Relaxed crystal structures

SrIr2Sb2 (P4/nmm), relaxed in r2SCAN:
{"group": "P4/nmm", "origin": 2, "cell": {"a": 4.569, "c": 10.601}, "sites": [["Sr", "2c", 0.25, 0.25, 0.2494], ["Ir", "2a", 0.75, 0.25, 0], ["Ir", "2c", 0.25, 0.25, 0.6223], ["Sb", "2b", 0.75, 0.25, 0.5], ["Sb", "2c", 0.25, 0.25, 0.8695]]}

SrRh2Bi2 (P4/nmm), relaxed in r2SCAN:
{"group": "P4/nmm", "origin": 2, "cell": {"a": 4.728, "c": 10.798}, "sites": [["Sr", "2c", 0.25, 0.25, 0.2445], ["Rh", "2a", 0.75, 0.25, 0], ["Rh", "2c", 0.25, 0.25, 0.6264], ["Bi", "2b", 0.75, 0.25, 0.5], ["Bi", "2c", 0.25, 0.25, 0.8741]]}

SrIr2As2 (P4/nmm), relaxed in r2SCAN:
{"group": "P4/nmm", "origin": 2, "cell": {"a": 4.32, "c": 10.047}, "sites": [["Sr", "2c", 0.25, 0.25, 0.2579], ["Ir", "2a", 0.75, 0.25, 0], ["Ir", "2c", 0.25, 0.25, 0.6159], ["As", "2b", 0.75, 0.25, 0.5], ["As", "2c", 0.25, 0.25, 0.8639]]}

CaRh2Sb2 (P4/nmm), relaxed in r2SCAN:
{"group": "P4/nmm", "origin": 2, "cell": {"a": 4.48, "c": 10.608}, "sites": [["Ca", "2c", 0.25, 0.25, 0.2459], ["Rh", "2a", 0.75, 0.25, 0], ["Rh", "2c", 0.25, 0.25, 0.6266], ["Sb", "2b", 0.75, 0.25, 0.5], ["Sb", "2c", 0.25, 0.25, 0.8697]]}

CaRh2As2 (I4/mmm), relaxed in revTPSS:
{"group": "I4/mmm", "cell": {"a": 4.098, "c": 10.496}, "sites": [["Ca", "2a", 0, 0, 0], ["Rh", "4d", 0, 0.5, 0.25], ["As", "4e", 0, 0, 0.3784]]}

CaRh2P2 (I4/mmm), relaxed in revTPSS:
{"group": "I4/mmm", "cell": {"a": 3.976, "c": 9.704}, "sites": [["Ca", "2a", 0, 0, 0], ["Rh", "4d", 0, 0.5, 0.25], ["P", "4e", 0, 0, 0.3853]]}
